Relaxed point defects in GaSbCdTe (Pmn21)

Each is one defect in a periodic cell, named by the atoms that it adds and removes. Nearby atoms may have rearranged, and its site needn't be the most stable one. Unless it was free, the lattice is the bulk crystal's, which may come from another functional.

One interstitial Sb atom (Cd12Ga12Sb13Te12, charge -2, atomic moments summing to 0.5 μB), loosely relaxed in r2SCAN+rVV10:
49
Lattice="0 8.9761 -6.3426 0 8.9761 6.3426 13.1955 0 0" pbc="T T T"
Ga 12.998 9.151 -5.749
Sb 2.175 9.959 -4.859
Sb 6.595 10.015 -4.921
Ga 11.926 7.899 -3.966
Sb 9.784 9.312 -3.672
Cd 2.218 12.159 -3.22
Ga 2.256 8.028 -3.067
Ga 6.582 8.05 -3.08
Cd 6.569 12.121 -3.116
Cd 10.844 11.919 -2.983
Sb 0.022 7.799 -1.667
Te 0.146 3.241 -1.574
Te 8.646 3.423 -1.625
Sb 4.416 7.89 -1.614
Sb 8.676 7.883 -1.45
Te 0.005 12.093 -1.47
Te 4.285 3.297 -1.352
Te 4.344 12.235 -1.356
Te 8.647 12.332 -1.218
Cd 13.144 14.591 -0.196
Ga 8.886 1.162 -0.051
Ga 4.36 0.969 -0.009
Cd 13.118 5.575 -0.048
Ga 4.33 9.924 0.013
Ga 13.102 9.853 -0.042
Cd 4.322 14.766 -0.03
Cd 4.378 5.733 0.113
Ga 8.635 9.983 0.096
Cd 8.73 14.875 0.073
Cd 8.832 5.61 0.163
Sb 11.316 2.186 0.593
Sb 2.116 9.996 1.438
Sb 10.921 10.025 1.464
Sb 6.464 10.068 1.561
Te 11.009 14.498 1.641
Te 2.125 14.781 1.696
Te 2.123 5.689 1.795
Te 6.49 14.789 1.768
Te 11.021 5.627 1.928
Te 6.572 5.673 1.883
Cd 2.253 12.3 2.971
Ga 2.151 8.002 3.15
Ga 10.975 7.985 3.117
Cd 6.379 12.332 3.122
Ga 6.593 8.019 3.202
Cd 11.048 12.179 3.214
Sb 13.161 7.917 4.615
Sb 4.357 7.951 4.608
Sb 8.813 8.029 4.66

Cd in place of one Te atom (Cd13Ga12Sb12Te11, charge +4), relaxed in r2SCAN+rVV10:
48
Lattice="0 8.9761 -6.3426 0 8.9761 6.3426 13.1955 0 0" pbc="T T T"
Sb 11.034 9.953 -5.017
Sb 2.265 9.958 -4.928
Sb 6.605 10.01 -4.891
Cd 10.59 12.229 -3.603
Cd 2.607 12.212 -3.451
Ga 6.579 7.957 -3.282
Cd 6.411 12.208 -3.253
Ga 2.337 7.961 -3.234
Ga 10.986 8.215 -3.085
Sb 0.084 7.942 -1.829
Sb 8.749 7.865 -1.782
Sb 4.467 7.892 -1.714
Te 0.068 3.334 -1.402
Te 4.435 3.3 -1.389
Te 8.786 3.265 -1.397
Te 8.824 12.261 -1.414
Te 4.375 12.295 -1.334
Ga 4.454 1.005 -0.089
Ga 8.759 0.984 -0.05
Ga 0.091 1.068 -0.059
Ga 8.713 9.841 -0.087
Ga 4.438 9.934 -0.108
Cd 4.429 5.747 0.018
Cd 8.84 5.741 -0.017
Cd 0.052 5.803 -0.037
Cd 4.436 14.808 -0.025
Cd 8.72 14.851 0.049
Ga 0.092 9.521 0.196
Cd 11.024 12.349 0.34
Cd 0.059 15.242 0.336
Sb 6.583 10.05 1.433
Sb 10.96 9.79 1.451
Sb 2.3 10.054 1.453
Te 6.652 5.673 1.736
Te 11.06 5.784 1.742
Te 2.201 5.733 1.756
Te 2.297 14.618 1.789
Te 6.571 14.618 1.775
Te 10.965 14.688 1.873
Ga 6.578 7.976 3.018
Ga 2.312 7.999 3.115
Cd 2.261 12.173 3.214
Cd 6.596 12.173 3.19
Ga 11.002 7.843 3.42
Cd 11.028 12.005 3.353
Sb 0.123 8.017 4.603
Sb 4.474 7.952 4.597
Sb 8.689 7.955 4.608

Cd in place of one Te atom (Cd13Ga12Sb12Te11, charge -2), relaxed in r2SCAN+rVV10:
48
Lattice="0 8.9761 -6.3426 0 8.9761 6.3426 13.1955 0 0" pbc="T T T"
Sb 6.556 9.976 -4.919
Sb 11.025 9.996 -4.873
Sb 2.135 10.304 -4.619
Ga 2.184 8.03 -3.254
Cd 6.379 12.188 -3.295
Ga 11.058 7.903 -3.229
Ga 6.583 7.988 -3.161
Cd 10.69 12.178 -3.211
Cd 1.515 12.226 -1.786
Sb 0.043 7.763 -1.711
Sb 4.361 7.943 -1.69
Sb 8.831 7.938 -1.738
Te 0.002 3.303 -1.418
Te 4.378 3.288 -1.378
Te 8.87 3.276 -1.407
Te 4.341 12.247 -1.384
Te 8.468 12.261 -1.415
Cd 11.983 12.37 -0.848
Ga 0.255 10.086 -0.504
Cd 0.447 14.569 -0.482
Ga 0.1 1.049 0.03
Ga 8.81 0.967 -0.009
Cd 8.809 5.779 0.006
Ga 4.448 9.978 0.018
Ga 8.874 9.974 -0.021
Cd 4.486 14.712 0.032
Cd 8.918 14.721 -0.005
Ga 4.239 1.005 0.071
Cd 0.118 5.695 0.124
Cd 4.228 5.777 0.068
Sb 11.226 10.012 1.274
Sb 2.183 9.967 1.405
Sb 6.658 9.992 1.49
Te 11.234 14.649 1.604
Te 6.554 5.727 1.742
Te 11 5.706 1.793
Te 2.247 14.696 1.761
Te 6.698 14.663 1.796
Te 2.187 5.49 2.004
Ga 2.191 7.942 3.072
Ga 11.041 8.067 3.12
Cd 2.204 12.161 3.122
Cd 11.039 12.175 3.051
Ga 6.557 7.998 3.215
Cd 6.61 12.173 3.217
Sb 8.827 7.948 4.609
Sb 0.041 8.042 4.64
Sb 4.324 7.953 4.681

Cd in place of one Te atom (Cd13Ga12Sb12Te11, charge -4), relaxed in r2SCAN+rVV10:
48
Lattice="0 8.9761 -6.3426 0 8.9761 6.3426 13.1955 0 0" pbc="T T T"
Sb 10.969 9.975 -4.935
Sb 6.549 10.063 -4.902
Sb 2.161 10.281 -4.715
Cd 11.76 12.184 -3.416
Ga 6.58 8.046 -3.191
Ga 11.01 7.979 -3.181
Ga 2.165 8.091 -3.233
Cd 6.47 12.113 -2.954
Cd 1.123 12.293 -2.208
Sb 0.018 7.948 -1.68
Sb 4.364 8 -1.698
Sb 8.787 7.994 -1.701
Te 4.094 12.237 -1.478
Te 8.896 12.235 -1.516
Te 4.388 3.26 -1.357
Te 8.861 3.257 -1.423
Te 13.182 3.294 -1.36
Cd 11.839 12.445 -0.638
Ga 0.234 10.307 -0.427
Cd 0.49 14.453 -0.361
Ga 0.062 0.931 0.003
Ga 4.263 0.916 0.038
Ga 8.768 0.915 -0.043
Cd 4.277 5.806 0.018
Cd 8.733 5.778 -0.028
Ga 4.376 10.041 0.019
Ga 8.906 10.024 0.033
Cd 4.44 14.646 -0.007
Cd 0.049 5.804 0.052
Cd 8.894 14.63 0.051
Sb 11.213 9.939 1.414
Sb 2.154 9.973 1.47
Sb 6.63 10.027 1.458
Te 10.936 5.72 1.718
Te 11.195 14.729 1.715
Te 6.535 5.613 1.763
Te 2.278 14.714 1.85
Te 6.641 14.656 1.811
Te 2.187 5.529 1.875
Ga 2.178 7.91 3.08
Ga 6.561 7.942 3.108
Cd 11.065 12.191 3.058
Ga 10.967 7.993 3.18
Cd 2.184 12.161 3.185
Cd 6.595 12.164 3.23
Sb 8.736 7.842 4.638
Sb 0.027 7.906 4.65
Sb 4.365 7.892 4.625

Cd in place of one Te atom (Cd13Ga12Sb12Te11, charge -3, atomic moments summing to 0.5 μB), relaxed in r2SCAN+rVV10:
48
Lattice="0 8.9761 -6.3426 0 8.9761 6.3426 13.1955 0 0" pbc="T T T"
Sb 6.556 10.031 -4.889
Sb 11.017 9.969 -4.908
Sb 2.138 10.29 -4.658
Ga 11.027 7.928 -3.201
Ga 2.175 8.046 -3.246
Ga 6.584 8.006 -3.175
Cd 11.273 12.166 -3.239
Cd 6.441 12.155 -3.078
Cd 1.24 12.261 -2.139
Sb 0.028 7.847 -1.704
Sb 4.364 7.968 -1.693
Sb 8.809 7.963 -1.708
Te 4.179 12.235 -1.455
Te 8.749 12.245 -1.491
Te 4.374 3.28 -1.373
Te 8.867 3.268 -1.419
Te 13.189 3.3 -1.389
Cd 11.92 12.419 -0.616
Ga 0.251 10.201 -0.511
Cd 0.502 14.517 -0.465
Ga 0.091 0.99 0.007
Ga 8.785 0.958 -0.009
Cd 4.266 5.79 0.049
Cd 8.773 5.771 0.001
Ga 4.406 10.018 0.009
Ga 8.898 10.005 0.01
Cd 4.459 14.669 -0.016
Cd 8.899 14.666 0.034
Ga 4.258 0.981 0.067
Cd 0.073 5.753 0.09
Sb 11.228 9.953 1.345
Sb 2.158 9.976 1.418
Sb 6.643 10.018 1.461
Te 11.219 14.683 1.657
Te 6.548 5.668 1.77
Te 10.974 5.716 1.77
Te 2.26 14.697 1.789
Te 6.654 14.653 1.796
Te 2.182 5.516 1.935
Cd 11.055 12.168 3.047
Ga 2.184 7.94 3.068
Cd 2.185 12.157 3.144
Ga 6.557 7.983 3.16
Ga 10.981 8.036 3.175
Cd 6.598 12.165 3.223
Sb 0.035 7.983 4.635
Sb 4.34 7.942 4.656
Sb 8.763 7.898 4.653

Cd in place of one Sb atom (Cd13Ga12Sb11Te12, charge +3), loosely relaxed in r2SCAN+rVV10:
48
Lattice="0 8.9761 -6.3426 0 8.9761 6.3426 13.1955 0 0" pbc="T T T"
Sb 2.27 9.992 -4.927
Sb 6.597 10.02 -4.86
Sb 10.925 9.992 -4.922
Ga 2.219 8.016 -3.192
Ga 6.597 7.987 -3.197
Ga 10.977 8.011 -3.193
Cd 2.262 12.16 -3.182
Cd 10.929 12.152 -3.167
Cd 6.591 12.174 -3.141
Sb -0.001 7.931 -1.776
Sb 4.4 7.922 -1.708
Sb 8.795 7.918 -1.71
Te 0.001 12.208 -1.49
Te 4.452 3.324 -1.368
Te 8.771 3.323 -1.369
Te 0.007 3.364 -1.412
Te 8.789 12.249 -1.386
Te 4.392 12.251 -1.387
Ga 4.462 1.038 -0.06
Ga 8.733 1.04 -0.057
Ga -0.001 9.926 -0.093
Ga 4.444 9.948 -0.052
Ga 8.733 9.948 -0.059
Cd 4.425 5.783 0.04
Cd 8.781 5.779 0.04
Cd 13.186 5.858 0.017
Cd 4.471 14.707 -0.036
Cd 8.729 14.71 -0.039
Ga -0.001 1.231 0.148
Cd 0.004 14.153 0.469
Sb 2.177 10.123 1.424
Sb 11.006 10.113 1.413
Sb 6.593 10.04 1.478
Te 2.162 5.689 1.799
Te 6.601 5.669 1.81
Te 11.026 5.682 1.811
Te 2.325 14.698 1.789
Te 6.6 14.675 1.784
Te 10.875 14.693 1.786
Ga 2.58 7.999 2.906
Ga 10.609 7.999 2.904
Ga 6.599 7.983 3.086
Cd 2.282 12.242 3.241
Cd 6.611 12.219 3.172
Cd 10.935 12.231 3.228
Cd 13.175 8.932 3.915
Sb 4.48 7.949 4.668
Sb 8.715 7.953 4.67

Ga in place of one Te atom (Cd12Ga13Sb12Te11, charge +3), relaxed in r2SCAN+rVV10:
48
Lattice="0 8.9761 -6.3426 0 8.9761 6.3426 13.1955 0 0" pbc="T T T"
Sb 2.186 9.942 -4.884
Sb 11.024 9.944 -4.877
Sb 6.599 10.104 -4.795
Cd 2.512 12.247 -3.375
Cd 10.676 12.259 -3.39
Ga 2.286 7.924 -3.161
Ga 10.904 7.923 -3.159
Ga 6.594 7.992 -3.245
Cd 6.595 12.26 -3.058
Ga 0.012 10.756 -2.594
Sb 13.192 7.868 -1.752
Sb 4.459 7.926 -1.685
Sb 8.729 7.926 -1.685
Te 0.003 3.34 -1.38
Te 4.39 3.337 -1.354
Te 8.81 3.33 -1.351
Te 4.352 12.3 -1.323
Te 8.844 12.301 -1.33
Ga 0.004 1.064 -0.061
Ga 4.455 9.964 -0.051
Ga 8.749 9.966 -0.053
Ga 4.473 1.067 -0.007
Ga 8.731 1.062 0
Cd 4.424 14.814 0.012
Cd 8.761 14.811 0.01
Cd 0.013 5.716 0.111
Cd 4.442 5.786 0.068
Cd 8.756 5.783 0.061
Ga 0 9.59 0.24
Cd 13.189 15.205 0.293
Sb 2.268 10.059 1.446
Sb 10.933 10.063 1.446
Sb 6.602 10.088 1.482
Te 2.205 5.777 1.819
Te 10.999 5.782 1.805
Te 2.241 14.63 1.791
Te 10.941 14.63 1.792
Te 6.593 14.67 1.783
Te 6.601 5.731 1.86
Ga 6.6 8.062 3.145
Ga 2.241 8.072 3.199
Ga 10.958 8.072 3.197
Cd 2.206 12.175 3.231
Cd 6.6 12.227 3.239
Cd 10.994 12.178 3.235
Sb 0.001 8.026 4.59
Sb 4.427 8.006 4.662
Sb 8.773 8.005 4.662

Ga in place of one Te atom (Cd12Ga13Sb12Te11, charge +5), relaxed in r2SCAN+rVV10:
48
Lattice="0 8.9761 -6.3426 0 8.9761 6.3426 13.1955 0 0" pbc="T T T"
Sb 2.209 9.87 -4.951
Sb 10.988 9.888 -4.948
Sb 6.598 10.174 -4.702
Ga 13.194 10.151 -3.359
Cd 2.488 12.244 -3.4
Cd 10.665 12.27 -3.428
Ga 6.597 7.982 -3.271
Ga 2.334 7.849 -3.125
Ga 10.859 7.863 -3.127
Cd 6.591 12.348 -2.98
Sb 4.503 7.952 -1.667
Sb 8.689 7.964 -1.67
Sb 13.19 7.995 -1.718
Te 0.014 3.373 -1.367
Te 8.806 3.408 -1.354
Te 4.419 3.406 -1.349
Te 4.3 12.305 -1.33
Te 8.889 12.311 -1.333
Ga 13.193 1.033 -0.172
Ga 4.613 1.161 -0.061
Ga 8.569 1.162 -0.079
Ga 4.459 9.988 -0.043
Ga 8.746 9.997 -0.043
Cd 8.776 14.795 0.044
Cd 4.497 5.831 0.093
Cd 8.695 5.839 0.072
Cd 4.417 14.787 0.052
Cd 0.019 5.687 0.198
Cd 13.192 15.181 0.319
Ga 0.002 9.614 0.401
Sb 2.316 10.046 1.503
Sb 6.603 10.132 1.491
Sb 10.891 10.058 1.501
Te 2.257 5.796 1.815
Te 10.948 5.809 1.784
Te 2.236 14.597 1.816
Te 10.951 14.606 1.817
Te 6.598 14.674 1.778
Te 6.609 5.791 1.934
Ga 2.277 8.069 3.24
Ga 6.583 8.126 3.175
Ga 10.921 8.065 3.227
Cd 6.611 12.261 3.235
Cd 2.227 12.159 3.268
Cd 11.002 12.17 3.266
Sb 13.194 7.947 4.568
Sb 4.431 8.011 4.749
Sb 8.767 8.017 4.735

Ga in place of one Cd atom (Cd23Ga25Sb24Te24, charge +1), relaxed in r2SCAN+rVV10:
96
Lattice="0 8.9761 -12.6852 0 -8.9761 -12.6852 -13.1955 8.9761 0" pbc="T T T"
Sb -2.213 1.046 -23.906
Te -6.556 5.69 -23.566
Cd -6.584 3.208 -22.166
Cd -2.171 3.212 -22.192
Ga -10.994 7.992 -22.227
Sb 0.001 -1.02 -20.745
Sb -8.797 7.945 -20.741
Te -8.789 3.299 -20.404
Te -4.364 3.304 -20.411
Te -13.194 12.282 -20.396
Cd -0.001 -3.189 -19.021
Ga -4.382 0.989 -19.049
Ga 0.001 0.992 -19.047
Cd -8.791 5.782 -19.009
Cd -4.393 5.776 -18.996
Ga -8.814 9.965 -19.05
Sb -6.6 1.044 -17.586
Sb -2.183 1.032 -17.539
Sb -11.012 10.006 -17.538
Te -2.195 -3.288 -17.24
Te -11.001 5.688 -17.24
Te -6.598 5.693 -17.233
Te -2.192 5.696 -17.22
Ga -6.603 -0.974 -15.894
Ga -2.212 -1.015 -15.862
Ga -10.982 7.96 -15.86
Ga -6.59 8.002 -15.895
Ga -2.199 8 -15.874
Cd -10.991 3.23 -15.826
Cd -6.598 3.205 -15.847
Cd -2.202 3.214 -15.826
Cd -10.989 12.188 -15.825
Sb -8.791 -1.03 -14.396
Sb -4.412 -1.018 -14.396
Sb -4.402 7.946 -14.397
Sb -8.781 7.96 -14.396
Sb 0 -1.082 -14.324
Te -8.795 3.287 -14.063
Te -4.407 3.306 -14.064
Te 0.001 3.28 -14.056
Te -8.785 12.281 -14.062
Te -13.193 3.431 -13.986
Ga 0 -7.952 -12.666
Cd -4.403 -3.199 -12.699
Ga 0.001 -3.187 -12.658
Ga -8.786 0.987 -12.709
Ga -4.408 1.006 -12.713
Cd -8.79 5.776 -12.703
Cd -4.429 5.784 -12.659
Cd -0.001 5.8 -12.67
Ga -13.194 9.978 -12.653
Ga -8.784 9.983 -12.711
Ga -4.407 9.964 -12.711
Cd -8.766 14.76 -12.659
Sb -10.981 1.046 -11.222
Sb -6.595 1.048 -11.217
Sb -2.213 1.066 -11.218
Sb -10.98 10.042 -11.217
Sb -6.596 10.023 -11.216
Te -2.093 -3.269 -11
Te -11.099 5.707 -11.002
Te -6.641 5.69 -10.882
Te -2.211 5.698 -10.906
Te -10.985 14.674 -10.909
Ga -6.59 -0.977 -9.535
Ga -2.175 -0.959 -9.549
Cd -11.021 3.212 -9.508
Cd -6.607 3.208 -9.481
Cd -2.204 3.233 -9.484
Ga -11.018 8.015 -9.549
Ga -6.604 7.999 -9.534
Ga -2.2 7.993 -9.54
Cd -10.989 12.21 -9.484
Sb -4.379 -1.048 -8.062
Sb -8.815 7.929 -8.061
Sb -4.398 7.947 -8.056
Sb -13.194 7.947 -8.044
Te -8.827 3.304 -7.726
Te -4.404 3.3 -7.717
Te -13.194 12.274 -7.719
Ga -4.382 0.993 -6.372
Ga 0 1 -6.358
Ga -8.814 9.97 -6.371
Cd -13.193 5.782 -6.305
Cd -8.802 5.776 -6.311
Cd -4.405 5.784 -6.323
Sb -6.597 1.045 -4.901
Sb -2.191 1.053 -4.865
Sb -11.005 10.028 -4.865
Te -10.999 5.694 -4.533
Te -6.598 5.693 -4.547
Cd -6.593 3.206 -3.161
Ga -10.993 7.999 -3.188
Cd -2.2 3.23 -3.141
Sb 0.001 -0.979 -1.706
Te -4.396 3.29 -1.378

Sb in place of one Ga atom (Cd24Ga23Sb25Te24, charge +2), relaxed in r2SCAN+rVV10:
96
Lattice="0 8.9761 -12.6852 0 -8.9761 -12.6852 -13.1955 8.9761 0" pbc="T T T"
Sb -2.371 1.035 -23.79
Te -6.592 5.691 -23.566
Cd -6.609 3.22 -22.168
Ga -10.999 7.906 -22.167
Cd -2.195 3.292 -22.122
Sb -0.001 -1.032 -20.713
Sb -8.776 7.947 -20.727
Te -8.8 3.299 -20.398
Te -4.41 3.301 -20.395
Te -0.002 3.3 -20.382
Cd -0.001 -3.214 -19.003
Ga -4.401 0.998 -19.045
Ga -0.001 0.997 -19.032
Cd -8.795 5.77 -19
Cd -4.407 5.788 -19
Ga -8.797 9.973 -19.047
Sb -6.599 1.048 -17.563
Sb -2.204 1.043 -17.567
Sb -10.993 10.018 -17.568
Te -2.197 -3.273 -17.234
Te -11 5.703 -17.234
Te -6.601 5.687 -17.231
Te -2.196 5.684 -17.228
Ga -6.58 -0.983 -15.896
Ga -2.208 -0.975 -15.879
Cd -10.92 3.217 -15.881
Ga -10.989 8.001 -15.879
Ga -6.619 7.993 -15.897
Ga -2.278 8.004 -15.924
Cd -6.586 3.211 -15.836
Cd -2.211 3.202 -15.833
Cd -10.984 12.176 -15.833
Sb -8.773 -1.058 -14.395
Sb -4.4 -1.025 -14.397
Sb -0.001 -1.013 -14.414
Sb -4.425 7.92 -14.396
Sb -8.797 7.951 -14.396
Te -0.001 -5.569 -14.116
Te -8.793 3.31 -14.054
Te -4.399 3.296 -14.057
Te 0 3.279 -14.074
Te -8.795 12.27 -14.06
Ga -8.71 0.992 -12.769
Ga -4.486 9.969 -12.769
Cd -4.413 -3.177 -12.662
Sb -13.194 0.989 -12.677
Ga -4.387 0.994 -12.713
Ga 0 0.987 -12.693
Cd -8.785 5.798 -12.662
Cd -4.424 5.76 -12.658
Ga -8.807 9.97 -12.713
Cd -8.774 14.733 -12.657
Cd -0.004 -3.097 -12.597
Cd -0.002 5.699 -12.601
Sb -6.575 1.047 -11.206
Sb -2.199 1.038 -11.222
Sb -10.995 10.014 -11.222
Sb -6.62 10.023 -11.205
Sb -10.823 1.036 -11.103
Te -2.218 -3.269 -10.889
Te -10.983 5.706 -10.892
Te -6.604 5.689 -10.881
Te -2.221 5.668 -10.889
Te -10.979 14.643 -10.889
Ga -6.585 -0.988 -9.538
Ga -2.204 -0.968 -9.526
Cd -6.586 3.219 -9.482
Cd -2.2 3.184 -9.476
Ga -2.199 7.907 -9.482
Ga -10.993 8.007 -9.527
Ga -6.61 7.987 -9.538
Cd -10.996 12.159 -9.476
Cd -11.002 3.293 -9.436
Sb 0 -1.028 -8.058
Sb -4.398 -1.027 -8.044
Sb -8.798 7.946 -8.045
Sb -4.419 7.949 -8.04
Te -8.786 3.3 -7.71
Te -4.396 3.301 -7.711
Te -0.001 3.295 -7.716
Ga -4.414 0.998 -6.37
Ga -0.001 0.99 -6.379
Ga -8.784 9.972 -6.371
Cd -0.002 -3.178 -6.321
Cd -8.792 5.786 -6.315
Cd -4.403 5.772 -6.313
Sb -6.601 1.048 -4.879
Sb -2.2 1.05 -4.898
Sb -10.998 10.025 -4.898
Te -11.002 5.681 -4.544
Te -6.598 5.688 -4.546
Cd -6.609 3.211 -3.153
Cd -2.277 3.217 -3.195
Ga -10.92 8.001 -3.239
Sb -0.001 -1.188 -1.808
Te -4.405 3.311 -1.368

Te in place of one Sb atom (Cd24Ga24Sb23Te25, charge +1), relaxed in r2SCAN+rVV10:
96
Lattice="0 8.9761 -12.6852 0 -8.9761 -12.6852 -13.1955 8.9761 0" pbc="T T T"
Sb -2.2 1.025 -23.927
Te -6.597 5.677 -23.588
Cd -6.592 3.198 -22.191
Cd -2.213 3.176 -22.184
Ga -10.996 7.987 -22.232
Sb -0.002 -1.038 -20.752
Sb -8.795 7.932 -20.749
Te -8.787 3.296 -20.416
Te -4.402 3.28 -20.411
Te 0.001 3.286 -20.432
Ga -4.395 0.977 -19.063
Ga 0.001 0.979 -19.055
Ga -8.801 9.954 -19.064
Cd -0.002 -3.202 -19.012
Cd -4.418 5.748 -19.011
Cd -8.8 5.772 -19.014
Sb -6.588 1.033 -17.57
Sb -2.199 1.03 -17.579
Sb -10.995 10.003 -17.578
Sb -6.609 10.012 -17.57
Te -2.208 5.689 -17.256
Te -2.198 -3.301 -17.242
Te -10.998 5.675 -17.245
Te -6.606 5.677 -17.236
Ga -6.595 -0.995 -15.891
Ga -2.203 -0.994 -15.894
Ga -10.993 7.98 -15.893
Ga -6.601 7.983 -15.891
Ga -2.199 7.977 -15.877
Cd -10.996 3.199 -15.847
Cd -6.6 3.199 -15.838
Cd -2.196 3.193 -15.847
Cd -10.997 12.167 -15.845
Sb -0.001 -1.053 -14.421
Sb -8.792 -1.044 -14.408
Sb -4.397 -1.046 -14.406
Sb -8.798 7.926 -14.405
Sb -4.402 7.935 -14.409
Te 0.001 -5.694 -14.076
Te -8.805 3.289 -14.068
Te -4.391 3.285 -14.068
Te 0 3.288 -14.069
Te -8.803 12.257 -14.064
Ga 0 -7.994 -12.72
Cd -4.396 -3.205 -12.668
Cd -0.003 -3.209 -12.691
Ga -8.799 0.981 -12.724
Ga -4.406 0.976 -12.722
Ga -0.001 0.972 -12.745
Cd -8.801 5.768 -12.668
Cd -4.4 5.77 -12.677
Cd -0.001 5.77 -12.675
Ga -8.789 9.948 -12.72
Ga -4.395 9.959 -12.725
Cd -8.797 14.744 -12.675
Sb -10.996 1.025 -11.243
Sb -6.602 1.034 -11.238
Sb -2.185 1.064 -11.242
Sb -11.011 10.039 -11.243
Sb -6.593 10.01 -11.237
Te -2.183 -3.309 -10.884
Te -11.017 5.665 -10.886
Te -6.598 5.676 -10.904
Te -2.201 5.689 -10.906
Te -10.997 14.663 -10.904
Ga -6.607 -0.993 -9.561
Ga -2.299 -0.988 -9.608
Ga -10.897 7.986 -9.61
Ga -6.591 7.982 -9.561
Cd -10.982 3.175 -9.5
Cd -6.602 3.198 -9.505
Cd -2.221 3.219 -9.502
Ga -2.202 7.988 -9.548
Cd -10.975 12.192 -9.502
Te 0.001 -1.013 -8.07
Sb -4.402 7.932 -8.065
Sb -4.42 -1.048 -8.035
Sb -8.778 7.927 -8.035
Te -8.793 3.281 -7.727
Te -4.409 3.296 -7.727
Te 0 3.283 -7.748
Ga -4.425 0.999 -6.382
Ga -8.771 9.975 -6.383
Cd 0.001 -3.277 -6.288
Ga 0.001 1.067 -6.293
Cd -8.778 5.747 -6.326
Cd -4.396 5.773 -6.329
Sb -2.231 1.014 -4.889
Sb -10.963 9.991 -4.888
Te -10.987 5.688 -4.568
Te -6.589 5.677 -4.552
Cd -6.595 3.201 -3.151
Cd -2.197 3.198 -3.161
Ga -10.998 7.977 -3.19
Sb -0.001 -1.041 -1.717
Te -4.389 3.291 -1.384

One interstitial Cd atom (Cd25Ga24Sb24Te24, charge +2), relaxed in r2SCAN+rVV10:
97
Lattice="0 8.9761 -12.6852 0 -8.9761 -12.6852 -13.1955 8.9761 0" pbc="T T T"
Sb -2.199 1.022 -23.91
Te -6.596 5.738 -23.577
Cd -6.816 3.242 -22.321
Cd -2.191 3.218 -22.256
Ga -10.983 7.969 -22.222
Sb -13.189 7.894 -20.759
Sb -8.801 7.946 -20.724
Te -8.799 3.316 -20.357
Te -4.487 3.292 -20.447
Te -13.094 12.267 -20.445
Ga -4.464 0.905 -19.062
Ga -13.129 9.878 -19.059
Cd -13.182 5.769 -18.983
Cd -8.802 5.806 -18.979
Cd -4.486 5.878 -18.964
Ga -8.797 9.965 -19.047
Cd -2.192 3.479 -18.793
Sb -2.201 0.883 -17.567
Sb -6.615 1.041 -17.542
Sb -10.977 10.013 -17.538
Te -2.196 -3.266 -17.218
Te -10.996 5.68 -17.213
Te -6.623 5.688 -17.185
Te -2.199 5.776 -17.13
Ga -6.608 -0.998 -15.882
Ga -10.981 7.976 -15.879
Ga -6.606 8.018 -15.874
Cd -10.991 3.207 -15.815
Cd -6.618 3.197 -15.803
Ga -2.198 8.212 -15.764
Cd -10.976 12.17 -15.801
Ga -2.196 -1.082 -15.707
Cd -2.199 3.124 -15.736
Sb -8.793 -1.027 -14.389
Sb -8.795 7.95 -14.387
Sb -4.421 7.965 -14.37
Sb -4.441 -1.032 -14.346
Sb -13.148 7.946 -14.345
Te 0.001 -5.676 -14.048
Te -8.807 3.298 -14.037
Te -4.417 3.287 -14.042
Te -13.178 12.263 -14.042
Te -8.784 12.273 -14.039
Ga -13.191 1.014 -12.694
Ga -8.785 0.99 -12.705
Ga -4.405 0.991 -12.664
Cd -8.792 5.788 -12.665
Cd -4.394 5.79 -12.653
Cd -0.007 5.788 -12.652
Ga -13.187 9.968 -12.663
Ga -8.807 9.967 -12.705
Ga -4.402 9.993 -12.694
Cd -8.798 14.762 -12.667
Cd -4.391 -3.22 -12.65
Cd -0.009 -3.219 -12.65
Sb -10.989 1.008 -11.224
Sb -2.198 1.046 -11.199
Sb -6.608 1.059 -11.195
Sb -10.985 10.036 -11.196
Sb -6.603 9.985 -11.223
Te -2.2 -3.262 -10.876
Te -10.997 5.74 -10.894
Te -6.603 5.68 -10.893
Te -2.201 5.682 -10.88
Te -10.989 14.656 -10.898
Cd -10.769 3.243 -9.642
Ga -6.605 -0.954 -9.509
Ga -2.199 -0.966 -9.516
Cd -6.6 3.221 -9.463
Cd -2.198 3.206 -9.46
Ga -10.986 8.022 -9.51
Ga -6.61 7.97 -9.535
Ga -2.2 7.983 -9.539
Cd -10.989 12.199 -9.465
Sb -4.405 7.894 -8.073
Sb -4.396 -0.994 -8.044
Sb 0 -0.995 -8.047
Sb -8.793 7.948 -8.037
Te -8.792 3.316 -7.673
Te -4.4 3.307 -7.702
Te -13.191 12.283 -7.705
Ga -13.175 9.991 -6.351
Ga -8.799 9.966 -6.359
Ga -4.416 1.015 -6.348
Cd -8.795 5.806 -6.294
Cd -4.411 5.769 -6.294
Cd -13.109 5.882 -6.277
Sb -6.607 1.055 -4.871
Sb -2.197 1.103 -4.898
Sb -10.987 10.029 -4.868
Te -10.972 5.685 -4.498
Te -6.6 5.681 -4.529
Ga -10.986 8.014 -3.187
Cd -6.6 3.208 -3.132
Cd -2.196 3.237 -3.126
Sb -13.172 7.962 -1.684
Te -4.396 3.302 -1.366
